Relaxed point defects in NH4Be2BO3F2 (R3)

Each is one defect in a periodic cell, named by the atoms that it adds and removes. Nearby atoms may have rearranged, and its site needn't be the most stable one. Unless it was free, the lattice is the bulk crystal's, which may come from another functional.

Li in place of one Be atom (B7Be13F14H28LiN7O21, charge +1, atomic moments summing to 1.7 μB), loosely relaxed in r2SCAN+rVV10:
91
Lattice="-2.2195 -6.4071 6.2821 -6.6585 -1.2814 -6.2821 4.439 -5.1257 -6.2821" pbc="T T T"
H -2.369 -6.465 -11.609
O -3.789 -6.53 -9.644
O -1.315 -7.776 -9.352
O -1.461 -4.974 -9.395
Li -2.295 -6.393 -8.406
F -2.266 -6.399 -6.692
H -3.068 -9.434 -6.576
H -1.376 -9.435 -6.625
H -5.289 -5.598 -6.575
H 0.775 -5.645 -6.564
H -0.014 -4.152 -6.616
H -5.866 -1.78 -6.625
H -4.424 -4.148 -6.529
H -2.218 -7.966 -6.353
H -0.919 -5.588 -6.359
H -3.604 -5.63 -6.295
N 4.371 -5.135 -6.342
N -2.21 -8.999 -6.208
N -4.493 -5.104 -6.15
N -0.014 -5.093 -6.2
F -2.307 -11.581 -5.326
F -4.493 -7.736 -5.25
F 0.103 -7.699 -5.277
F -6.685 -3.751 -5.264
H -2.177 -9.179 -5.207
H -4.671 -5.039 -5.152
H 0.113 -4.983 -5.198
F -2.252 -3.764 -5.229
Be -2.183 -11.56 -3.853
Be 2.23 -3.797 -3.888
Be -4.442 -7.662 -3.767
Be 0.015 -7.724 -3.797
Be -6.684 -3.884 -3.794
Be -2.157 -3.848 -3.747
O -1.364 -10.255 -3.266
O -3.719 -1.393 -3.283
O -5.786 -10.251 -3.237
B 0.019 -10.271 -3.182
B -4.432 -10.21 -3.196
O 0.701 -9.084 -3.172
O -3.726 -9.049 -3.169
O -1.511 -7.603 -3.227
O 2.928 -7.622 -3.166
B 2.231 -6.458 -3.226
B -6.654 -6.412 -3.152
O -3.569 -6.398 -3.199
B -2.197 -6.41 -3.223
O -5.943 -5.223 -3.224
O -1.492 -5.233 -3.203
O 0.714 -3.763 -3.235
B -4.361 -2.579 -3.179
B 0.034 -2.562 -3.184
O -5.955 -7.586 -3.131
O 0.865 -6.424 -3.132
O -3.712 -3.764 -3.108
O -1.336 -2.565 -3.138
Be -2.184 -8.966 -2.658
Be -6.641 -8.968 -2.62
Be 2.222 -8.986 -2.588
Be -4.418 -5.155 -2.619
Be 0.022 -5.115 -2.632
Be -2.193 -1.29 -2.625
F -6.642 -9.014 -1.083
F -2.18 -8.98 -1.124
F 2.209 -8.956 -1.053
F -4.452 -5.165 -1.084
F 0.013 -5.076 -1.096
F -2.307 -1.304 -1.093
H -5.277 -8.193 -0.356
H -3.583 -8.187 -0.388
H -0.851 -8.14 -0.37
H -0.009 -6.664 -0.387
H -3.059 -4.357 -0.375
H -1.365 -4.331 -0.363
H -0.9 -0.476 -0.45
H 2.183 -10.552 -0.346
H 0.837 -8.131 -0.328
H -4.431 -6.722 -0.339
H -2.244 -2.878 -0.323
N -4.425 -7.707 -0.035
N -0.018 -7.633 -0.039
N -2.222 -3.866 -0.029
F -0.006 -10.136 0.915
H -4.399 -7.744 0.982
H -0.045 -7.605 0.977
F -2.231 -6.382 1.045
H -2.243 -3.909 0.988
Be -2.199 -6.412 2.54
O -1.492 -7.791 3.098
O -3.735 -6.328 3.149
O -1.362 -5.123 3.146

Li in place of one Be atom (B7Be13F14H28LiN7O21, atomic moments summing to 0.9 μB), loosely relaxed in r2SCAN+rVV10:
91
Lattice="-2.2195 -6.4071 6.2821 -6.6585 -1.2814 -6.2821 4.439 -5.1257 -6.2821" pbc="T T T"
H -2.347 -6.462 -11.535
O -3.815 -6.506 -9.612
O -1.31 -7.782 -9.414
O -1.467 -4.958 -9.436
Li -2.24 -6.421 -8.531
F -2.257 -6.401 -6.775
H 3.555 -5.602 -6.664
H -4.46 -11.835 -6.564
H -3.067 -9.425 -6.585
H -1.378 -9.423 -6.635
H 0.779 -5.656 -6.577
H -5.274 -5.601 -6.599
H -4.412 -4.152 -6.55
H -0.018 -4.167 -6.632
H -5.853 -1.779 -6.562
H -2.219 -7.954 -6.369
H -0.918 -5.605 -6.382
H -3.586 -5.634 -6.328
N 4.387 -5.134 -6.27
N -2.21 -8.989 -6.213
N -4.477 -5.108 -6.174
N -0.013 -5.108 -6.214
F -2.25 -11.581 -5.313
F -4.505 -7.721 -5.256
F 0.092 -7.714 -5.266
F -6.697 -3.801 -5.267
F -2.217 -3.761 -5.25
H -2.174 -9.179 -5.214
H -4.666 -5.041 -5.175
H 0.116 -4.991 -5.211
Be 2.231 -3.818 -3.855
Be -2.207 -11.568 -3.816
Be -4.443 -7.675 -3.762
Be 0.019 -7.71 -3.772
Be -6.654 -3.842 -3.766
Be -2.184 -3.839 -3.755
O -5.796 -10.25 -3.205
O -1.366 -10.252 -3.235
B 0.012 -10.266 -3.172
B -4.427 -10.218 -3.191
O 0.695 -9.078 -3.153
O -3.733 -9.035 -3.164
O -1.519 -7.602 -3.216
O 2.92 -7.606 -3.155
B -6.649 -6.414 -3.16
O -3.572 -6.403 -3.2
B -2.201 -6.409 -3.221
B 2.223 -6.429 -3.215
O -5.948 -5.232 -3.214
O -1.503 -5.228 -3.213
O 0.696 -3.757 -3.226
B -4.393 -2.598 -3.172
B 0.019 -2.56 -3.177
O -3.729 -1.397 -3.223
O -5.96 -7.597 -3.133
O 0.847 -6.43 -3.132
O -3.695 -3.779 -3.13
O -1.349 -2.563 -3.136
Be -2.198 -8.965 -2.662
Be 0.013 -5.125 -2.653
Be -6.644 -8.976 -2.625
Be 2.226 -8.972 -2.605
Be -4.418 -5.141 -2.64
Be -2.216 -1.293 -2.623
F -6.654 -8.999 -1.075
F -2.186 -8.982 -1.115
F 2.221 -8.963 -1.056
F -4.453 -5.159 -1.09
F 0.003 -5.076 -1.104
F -2.266 -1.294 -1.073
H -5.285 -8.189 -0.363
H -3.592 -8.191 -0.386
H -0.845 -8.145 -0.383
H 0.001 -6.67 -0.397
H -3.067 -4.35 -0.375
H -1.371 -4.327 -0.369
H 0.844 -8.138 -0.342
H -4.436 -6.721 -0.343
H -2.243 -2.874 -0.329
N -0.01 -7.641 -0.051
N -4.432 -7.706 -0.038
N -2.226 -3.861 -0.032
F -0.005 -10.13 0.93
H -4.418 -7.743 0.98
H -0.035 -7.617 0.966
F -2.227 -6.389 1.044
H -2.238 -3.894 0.986
Be -2.207 -6.406 2.548
O -1.507 -7.786 3.107
O -3.744 -6.327 3.146
O -1.361 -5.121 3.142
